Relaxed crystal structures

Bi(IO3)2Cl (P3), relaxed in r2SCAN:
{"group": "P3", "cell": {"a": 6.569, "c": 5.617}, "sites": [["Bi", "1a", 0, 0, 0.005], ["Cl", "1a", 0, 0, 0.4628], ["I", "1b", "1/3", "2/3", 0.9644], ["I", "1c", "2/3", "1/3", 0.0014], ["O", "3d", 0.2895, 0.4064, 0.1232], ["O", "3d", 0.7116, 0.5959, 0.8467]]}
